Relaxed point defects in HfSe2 (P-3m1)

Each is one defect in a periodic cell, named by the atoms that it adds and removes. Nearby atoms may have rearranged, and its site needn't be the most stable one. Unless it was free, the lattice is the bulk crystal's, which may come from another functional.

K in place of one Hf atom (Hf17KSe36, charge -3), relaxed in r2SCAN+rVV10:
54
Lattice="11.2552 0 0 5.6276 9.7473 0 0 0 12.414" pbc="T T T"
K 0.007 0 0.018
Hf 3.682 0.008 0.001
Hf 11.266 6.498 0.019
Hf 3.797 6.561 0
Se 9.378 5.415 1.514
Se 13.14 5.409 1.503
Se 11.255 8.669 1.503
Se 3.763 2.171 1.584
Se 7.505 2.171 1.567
Se 5.632 5.411 1.573
Se 11.26 2.447 1.661
Se 7.747 8.529 1.664
Se 14.784 8.536 1.668
Se 1.877 1.078 4.65
Se 5.631 1.077 4.644
Se 5.629 7.59 4.647
Se 9.379 1.08 4.652
Se 3.744 4.338 4.653
Se 7.514 4.334 4.656
Se 11.259 4.342 4.66
Se 9.382 7.582 4.662
Se 13.131 7.579 4.661
Hf 0.001 0.001 6.206
Hf 3.754 0.003 6.209
Hf 7.504 0.001 6.205
Hf 1.874 3.243 6.207
Hf 5.627 3.243 6.202
Hf 9.389 3.246 6.21
Hf 3.756 6.502 6.206
Hf 7.497 6.501 6.204
Hf 11.256 6.502 6.212
Se 3.753 2.17 7.756
Se 7.503 2.169 7.753
Se 11.257 2.158 7.768
Se 5.627 5.404 7.753
Se 9.369 5.411 7.76
Se 13.141 5.408 7.759
Se 7.505 8.668 7.76
Se 11.254 8.67 7.767
Se 15.008 8.669 7.762
Se 2.095 1.205 10.744
Se 9.158 1.215 10.757
Se 11.267 4.331 10.837
Se 5.631 7.315 10.755
Se 9.389 7.587 10.841
Se 13.126 7.575 10.842
Se 5.633 1.076 10.901
Se 3.749 4.339 10.903
Se 7.506 4.331 10.902
Hf 7.579 0 12.411
Hf 1.851 3.18 12.412
Hf 5.622 3.242 12.393
Hf 9.417 3.204 12.413
Hf 7.484 6.55 12.411

K in place of one Hf atom (Hf17KSe36, charge -1), relaxed in r2SCAN+rVV10:
54
Lattice="11.2552 0 0 5.6276 9.7473 0 0 0 12.414" pbc="T T T"
Se 3.794 2.217 1.436
Se 7.446 2.211 1.427
Se 9.39 5.395 1.452
Se 13.091 5.401 1.452
Se 5.609 5.549 1.533
Se 11.25 2.472 1.6
Se 11.262 8.566 1.571
Se 8.483 8.553 1.657
Se 13.984 8.575 1.659
K 5.6 9.25 1.914
Se 1.889 1.04 4.657
Se 5.644 1.039 4.654
Se 9.393 1.041 4.659
Se 3.769 4.319 4.658
Se 7.513 4.314 4.652
Se 11.268 4.325 4.664
Se 5.642 7.532 4.701
Se 9.412 7.531 4.733
Se 13.126 7.529 4.736
Hf 1.888 3.227 6.191
Hf 5.646 3.21 6.198
Hf 9.4 3.228 6.191
Hf 9.396 9.72 6.233
Hf 13.136 9.716 6.239
Hf 3.745 6.458 6.264
Hf 7.532 6.455 6.255
Hf 11.267 6.452 6.279
Hf 5.638 9.723 6.254
Se 3.75 2.149 7.751
Se 7.529 2.147 7.753
Se 11.266 2.145 7.754
Se 5.64 5.373 7.778
Se 9.384 5.353 7.798
Se 13.151 5.351 7.799
Se 7.511 8.637 7.785
Se 11.266 8.645 7.788
Se 15.026 8.64 7.792
Se 5.615 1.275 10.671
Se 11.248 4.3 10.739
Se 9.413 7.615 10.724
Se 13.069 7.616 10.723
Se 1.822 1.107 10.823
Se 9.441 1.113 10.826
Se 3.728 4.441 10.812
Se 7.506 4.449 10.811
Se 5.606 7.874 11.237
Hf 3.719 0.165 12.081
Hf 7.532 0.186 12.057
Hf 5.622 3.381 12.348
Hf 11.235 6.412 12.271
Hf 7.528 6.57 12.332
Hf 14.937 6.562 12.32
Hf 9.426 3.204 12.371
Hf 13.077 3.188 12.374

K in place of one Hf atom (Hf17KSe36, charge +1), relaxed in r2SCAN+rVV10:
54
Lattice="11.2552 0 0 5.6276 9.7473 0 0 0 12.414" pbc="T T T"
Hf 11.229 6.301 0.034
Se 5.633 5.363 1.304
Se 3.649 2.144 1.482
Se 7.612 2.141 1.465
Se 11.23 3.6 1.541
Se 11.255 8.71 1.525
Se 7.933 8.019 1.595
Se 14.575 7.979 1.606
Se 9.158 5.926 1.698
Se 13.315 5.876 1.675
K 11.225 0.384 2.075
Se 1.888 1.115 4.68
Se 5.637 1.106 4.664
Se 9.381 1.117 4.685
Se 3.748 4.351 4.653
Se 7.527 4.352 4.658
Se 5.638 7.612 4.673
Se 9.421 7.603 4.733
Se 13.108 7.603 4.736
Se 11.265 4.391 4.765
Hf 3.774 0.021 6.236
Hf 7.494 0.02 6.243
Hf 5.637 3.282 6.193
Hf 7.519 6.515 6.224
Hf 15.009 6.511 6.227
Hf 11.262 0.023 6.276
Hf 9.383 3.285 6.26
Hf 13.148 3.285 6.255
Hf 11.261 6.53 6.316
Se 3.77 2.179 7.771
Se 7.5 2.182 7.773
Se 11.266 2.182 7.802
Se 5.639 5.437 7.758
Se 9.36 5.434 7.808
Se 13.165 5.434 7.804
Se 7.513 8.685 7.779
Se 11.263 8.718 7.814
Se 15.013 8.683 7.779
Se 3.755 4.144 10.698
Se 7.49 4.147 10.703
Se 11.254 4.366 10.666
Se 5.62 7.601 10.667
Se 5.628 0.99 10.794
Se 9.456 7.501 10.761
Se 13.042 7.488 10.761
Se 9.526 0.843 11.068
Se 1.701 0.876 11.102
Hf 3.868 6.412 11.974
Hf 7.389 6.431 11.969
Hf 1.9 3.095 12.147
Hf 9.36 3.052 12.11
Hf 13.074 9.61 12.314
Hf 9.419 9.653 12.324
Hf 5.632 3.147 12.401

K in place of one Hf atom (Hf17KSe36, charge -2, atomic moments summing to 0.7 μB), loosely relaxed in r2SCAN+rVV10:
54
Lattice="11.2552 0 0 5.6276 9.7473 0 0 0 12.414" pbc="T T T"
Hf 3.733 0.002 0.044
Hf 1.869 3.22 0.045
Hf 9.426 3.198 0.004
Hf 5.667 3.261 0.016
Se 9.388 5.417 1.505
Se 13.144 5.437 1.527
Se 11.285 8.652 1.531
Se 3.792 2.185 1.594
Se 7.525 2.151 1.58
Se 5.628 5.427 1.574
Se 14.803 8.545 1.624
Se 11.275 2.418 1.658
Se 7.739 8.549 1.656
Se 1.88 1.081 4.647
Se 5.638 1.073 4.646
Se 9.39 1.083 4.647
Se 3.747 4.343 4.643
Se 7.524 4.34 4.641
Se 5.635 7.588 4.645
Se 11.262 4.345 4.66
Se 9.392 7.577 4.658
Se 13.133 7.578 4.662
Hf 0.003 0.001 6.203
Hf 3.752 0 6.201
Hf 7.512 -0.001 6.203
Hf 1.881 3.248 6.198
Hf 9.388 3.246 6.203
Hf 5.636 3.252 6.18
Hf 3.764 6.504 6.202
Hf 7.509 6.503 6.199
Hf 11.261 6.501 6.219
Se 3.767 2.171 7.735
Se 7.5 2.172 7.74
Se 5.635 5.404 7.74
Se 11.262 2.161 7.758
Se 9.375 5.411 7.76
Se 13.146 5.409 7.756
Se 7.507 8.666 7.759
Se 11.263 8.676 7.76
Se 15.017 8.666 7.76
Se 9.127 1.231 10.731
Se 5.635 7.281 10.729
Se 2.176 1.25 10.761
Se 11.288 4.325 10.841
Se 9.394 7.606 10.841
Se 13.123 7.573 10.825
Se 5.631 1.101 10.884
Se 3.774 4.319 10.894
Se 7.523 4.338 10.908
K 0.025 0.008 12.335
Hf 7.561 0.003 12.384
Hf 3.795 6.544 12.383
Hf 11.26 6.492 12.403
Hf 7.492 6.56 12.408

K in place of one Hf atom (Hf17KSe36, atomic moments summing to 0.7 μB), relaxed in r2SCAN+rVV10:
54
Lattice="11.2552 0 0 5.6276 9.7473 0 0 0 12.414" pbc="T T T"
Hf 1.986 3.159 0.13
Hf 3.787 6.424 0.055
Hf 11.337 6.454 0.055
Hf 13.15 9.712 0.084
Hf 9.386 9.686 0.275
Hf 7.603 6.609 0.425
Hf 9.598 3.175 0.49
Se 15.281 8.795 1.087
Se 11.42 2.047 1.648
Se 5.653 5.315 1.627
Se 13.231 5.412 1.625
Se 3.893 2.186 1.65
Se 11.403 8.621 1.663
Se 7.516 8.712 1.714
Se 7.467 2.143 1.754
Se 9.517 5.419 1.762
Se 5.56 1.048 4.641
Se 9.338 1.067 4.632
Se 3.683 4.309 4.619
Se 7.469 4.329 4.625
Se 5.588 7.573 4.634
Se 13.079 7.568 4.64
Se 1.856 1.079 4.669
Se 11.234 4.318 4.676
Se 9.344 7.585 4.673
Hf 5.574 3.233 6.143
Hf 16.854 9.739 6.148
Hf 9.327 3.247 6.175
Hf 13.11 3.239 6.223
Hf 7.471 6.474 6.187
Hf 11.209 6.486 6.226
Hf 14.951 6.463 6.156
Hf 9.348 9.733 6.239
Hf 13.071 9.739 6.17
Se 7.432 2.161 7.684
Se 5.565 5.389 7.678
Se 14.95 8.635 7.712
Se 3.735 2.167 7.757
Se 11.197 2.159 7.751
Se 9.333 5.394 7.766
Se 13.094 5.408 7.766
Se 7.438 8.64 7.76
Se 11.226 8.652 7.777
K 10.776 0.089 10.303
Se 7.191 4.769 10.713
Se 5.954 6.862 10.792
Se 5.475 0.99 10.877
Se 2.288 1.129 10.907
Se 8.4 2.004 10.893
Se 3.729 4.269 10.913
Se 13.163 7.574 10.874
Se 11.208 4.213 11.049
Se 9.418 7.538 11.071
Hf 5.831 3.167 12.352

K in place of one Hf atom (Hf17KSe36, charge +1), relaxed in HSE06:
54
Lattice="11.2552 0 0 5.6276 9.7473 0 0 0 12.414" pbc="T T T"
Hf 11.23 6.29 0.022
Se 5.635 5.367 1.278
Se 7.595 2.136 1.447
Se 3.674 2.142 1.468
Se 11.232 3.641 1.523
Se 11.256 8.692 1.505
Se 7.953 8.01 1.582
Se 14.554 7.969 1.594
Se 9.155 5.95 1.684
Se 13.322 5.905 1.661
K 11.223 0.395 2.069
Se 1.887 1.112 4.698
Se 5.635 1.098 4.674
Se 9.382 1.115 4.705
Se 3.749 4.354 4.675
Se 7.526 4.357 4.679
Se 5.637 7.612 4.681
Se 9.417 7.604 4.743
Se 13.11 7.605 4.745
Se 11.263 4.386 4.763
Hf 3.774 0.024 6.243
Hf 7.492 0.023 6.249
Hf 5.637 3.273 6.198
Hf 7.514 6.522 6.232
Hf 15.011 6.519 6.233
Hf 11.263 0.016 6.282
Hf 9.385 3.286 6.263
Hf 13.142 3.286 6.256
Hf 11.261 6.524 6.315
Se 3.765 2.186 7.769
Se 7.504 2.187 7.773
Se 11.265 2.181 7.794
Se 5.636 5.432 7.753
Se 9.36 5.438 7.802
Se 13.165 5.437 7.798
Se 7.518 8.688 7.782
Se 11.262 8.709 7.807
Se 15.007 8.687 7.78
Se 3.752 4.141 10.698
Se 7.497 4.144 10.701
Se 11.257 4.352 10.665
Se 5.62 7.619 10.68
Se 5.627 0.979 10.785
Se 9.465 7.496 10.76
Se 13.035 7.482 10.761
Se 9.533 0.834 11.092
Se 1.683 0.863 11.147
Hf 3.869 6.411 11.965
Hf 7.391 6.43 11.96
Hf 9.359 3.047 12.116
Hf 1.905 3.092 12.159
Hf 13.068 9.609 12.304
Hf 9.43 9.651 12.317
Hf 5.633 3.146 12.383

K in place of one Hf atom (Hf17KSe36, atomic moments summing to 0.7 μB), relaxed in HSE06:
54
Lattice="11.2552 0 0 5.6276 9.7473 0 0 0 12.414" pbc="T T T"
Hf 1.988 3.168 0.133
Hf 3.785 6.424 0.068
Hf 11.337 6.46 0.066
Hf 13.158 9.714 0.079
Hf 9.389 9.684 0.298
Hf 7.61 6.609 0.444
Hf 9.599 3.18 0.462
Se 15.289 8.799 1.067
Se 11.413 2.044 1.619
Se 5.649 5.317 1.635
Se 13.235 5.407 1.628
Se 7.475 2.145 1.748
Se 3.894 2.197 1.655
Se 11.408 8.63 1.664
Se 7.502 8.723 1.708
Se 9.526 5.414 1.761
Se 5.558 1.049 4.639
Se 9.334 1.064 4.635
Se 3.689 4.308 4.628
Se 7.462 4.327 4.633
Se 5.582 7.564 4.628
Se 13.076 7.566 4.646
Se 1.852 1.079 4.667
Se 11.225 4.314 4.67
Se 9.341 7.579 4.679
Hf 5.575 3.227 6.144
Hf 16.852 9.73 6.136
Hf 9.323 3.242 6.17
Hf 13.102 3.242 6.212
Hf 7.46 6.477 6.183
Hf 11.209 6.478 6.22
Hf 14.952 6.464 6.155
Hf 9.344 9.733 6.228
Hf 13.066 9.74 6.165
Se 3.724 2.166 7.737
Se 7.437 2.157 7.68
Se 11.198 2.151 7.729
Se 5.565 5.384 7.677
Se 9.324 5.393 7.746
Se 7.44 8.643 7.745
Se 14.949 8.639 7.698
Se 13.098 5.406 7.753
Se 11.222 8.648 7.758
K 10.818 0.099 10.312
Se 7.181 4.774 10.74
Se 5.962 6.834 10.811
Se 5.457 1.002 10.898
Se 2.345 1.151 10.906
Se 8.378 1.989 10.892
Se 3.739 4.275 10.935
Se 13.157 7.566 10.892
Se 11.214 4.227 11.053
Se 9.412 7.54 11.098
Hf 5.821 3.169 12.381

K in place of one Hf atom (Hf17KSe36, charge -1), loosely relaxed in HSE06:
54
Lattice="11.2552 0 0 5.6276 9.7473 0 0 0 12.414" pbc="T T T"
Se 3.804 2.211 1.413
Se 7.439 2.206 1.404
Se 9.393 5.395 1.444
Se 13.085 5.397 1.443
Se 5.608 5.539 1.515
Se 11.25 2.498 1.595
Se 8.533 8.534 1.649
Se 11.27 8.563 1.556
Se 13.937 8.561 1.654
K 5.607 9.249 1.911
Se 1.883 1.037 4.672
Se 5.642 1.038 4.668
Se 9.395 1.042 4.676
Se 3.764 4.322 4.672
Se 7.517 4.318 4.666
Se 11.269 4.319 4.671
Se 5.641 7.527 4.717
Se 9.405 7.532 4.735
Se 13.13 7.531 4.737
Hf 1.887 3.221 6.194
Hf 5.644 3.211 6.195
Hf 9.399 3.226 6.195
Hf 9.394 9.72 6.235
Hf 13.135 9.715 6.24
Hf 3.744 6.458 6.27
Hf 7.531 6.456 6.262
Hf 11.265 6.45 6.278
Hf 5.638 9.719 6.262
Se 3.757 2.149 7.747
Se 7.522 2.148 7.748
Se 11.265 2.143 7.754
Se 13.148 5.348 7.797
Se 5.639 5.364 7.773
Se 9.385 5.352 7.798
Se 7.518 8.638 7.784
Se 11.264 8.641 7.782
Se 15.019 8.64 7.788
Se 5.619 1.296 10.661
Se 11.251 4.3 10.742
Se 9.413 7.604 10.718
Se 13.066 7.612 10.723
Se 1.827 1.105 10.823
Se 9.441 1.116 10.829
Se 3.714 4.45 10.824
Se 7.522 4.466 10.826
Se 5.602 7.881 11.272
Hf 7.524 0.192 12.042
Hf 3.731 0.168 12.065
Hf 5.624 3.391 12.335
Hf 11.234 6.409 12.272
Hf 7.532 6.579 12.338
Hf 14.931 6.563 12.324
Hf 9.425 3.208 12.369
Hf 13.079 3.187 12.371

K in place of one Hf atom (Hf17KSe36, charge -2, atomic moments summing to 0.7 μB), relaxed in HSE06:
54
Lattice="11.2552 0 0 5.6276 9.7473 0 0 0 12.414" pbc="T T T"
Hf 9.419 3.206 0.004
Hf 5.667 3.265 0.016
Hf 3.745 0.001 0.051
Hf 1.875 3.232 0.054
Se 9.394 5.419 1.505
Se 13.139 5.443 1.528
Se 11.288 8.646 1.529
Se 7.52 2.148 1.57
Se 3.796 2.187 1.591
Se 11.274 2.432 1.642
Se 5.625 5.429 1.566
Se 7.749 8.54 1.64
Se 14.791 8.537 1.608
Se 3.749 4.342 4.648
Se 7.524 4.34 4.647
Se 1.881 1.081 4.654
Se 5.637 1.073 4.65
Se 9.39 1.084 4.654
Se 11.262 4.345 4.668
Se 5.636 7.588 4.653
Se 9.392 7.577 4.666
Se 13.133 7.578 4.669
Hf 0.004 0.002 6.203
Hf 3.753 0.001 6.2
Hf 7.512 0 6.202
Hf 1.882 3.248 6.198
Hf 9.388 3.247 6.202
Hf 5.636 3.251 6.177
Hf 3.764 6.503 6.202
Hf 7.51 6.503 6.199
Hf 11.262 6.501 6.22
Se 3.768 2.172 7.727
Se 7.501 2.173 7.732
Se 5.636 5.404 7.731
Se 7.509 8.666 7.75
Se 11.263 2.164 7.75
Se 9.376 5.411 7.753
Se 13.146 5.409 7.75
Se 11.262 8.675 7.753
Se 15.016 8.666 7.752
Se 9.109 1.242 10.744
Se 5.635 7.259 10.743
Se 2.197 1.263 10.777
Se 13.118 7.569 10.83
Se 5.629 1.108 10.889
Se 3.777 4.314 10.895
Se 7.517 4.333 10.909
Se 11.291 4.324 10.852
Se 9.396 7.609 10.851
K 0.024 0.009 12.327
Hf 7.553 -0.001 12.383
Hf 3.786 6.537 12.382
Hf 7.497 6.55 12.408
Hf 11.258 6.49 12.405

K in place of one Hf atom (Hf17KSe36, charge -3), relaxed in HSE06:
54
Lattice="11.2552 0 0 5.6276 9.7473 0 0 0 12.414" pbc="T T T"
K 0.006 0.001 0.014
Hf 3.693 0.004 -0.001
Hf 7.572 0.001 -0.001
Hf 11.265 6.499 0.024
Hf 3.79 6.552 0.002
Se 9.383 5.415 1.51
Se 13.136 5.412 1.502
Se 11.258 8.667 1.502
Se 3.765 2.172 1.567
Se 7.5 2.172 1.562
Se 11.26 2.466 1.645
Se 5.633 5.41 1.564
Se 7.764 8.519 1.648
Se 14.767 8.526 1.654
Se 1.877 1.081 4.659
Se 5.63 1.078 4.654
Se 9.381 1.082 4.66
Se 3.745 4.337 4.657
Se 7.513 4.336 4.658
Se 11.256 4.34 4.669
Se 5.629 7.586 4.657
Se 9.385 7.58 4.67
Se 13.13 7.578 4.671
Hf 0.001 0.001 6.207
Hf 3.752 0.001 6.208
Hf 7.505 0.001 6.206
Hf 1.875 3.247 6.207
Hf 5.629 3.247 6.197
Hf 9.385 3.247 6.209
Hf 3.755 6.5 6.207
Hf 7.501 6.5 6.205
Hf 11.256 6.499 6.217
Se 3.755 2.17 7.744
Se 7.5 2.169 7.744
Se 5.629 5.406 7.744
Se 11.256 2.162 7.757
Se 9.371 5.411 7.756
Se 13.14 5.409 7.756
Se 7.504 8.665 7.753
Se 11.255 8.669 7.759
Se 15.008 8.666 7.753
Se 2.115 1.217 10.76
Se 9.138 1.224 10.769
Se 11.263 4.335 10.846
Se 5.632 7.293 10.772
Se 9.39 7.583 10.849
Se 5.633 1.08 10.906
Se 3.753 4.337 10.906
Se 7.504 4.331 10.904
Se 13.124 7.576 10.852
Hf 1.853 3.191 12.411
Hf 5.625 3.244 12.388
Hf 9.41 3.208 12.412
Hf 7.488 6.541 12.412
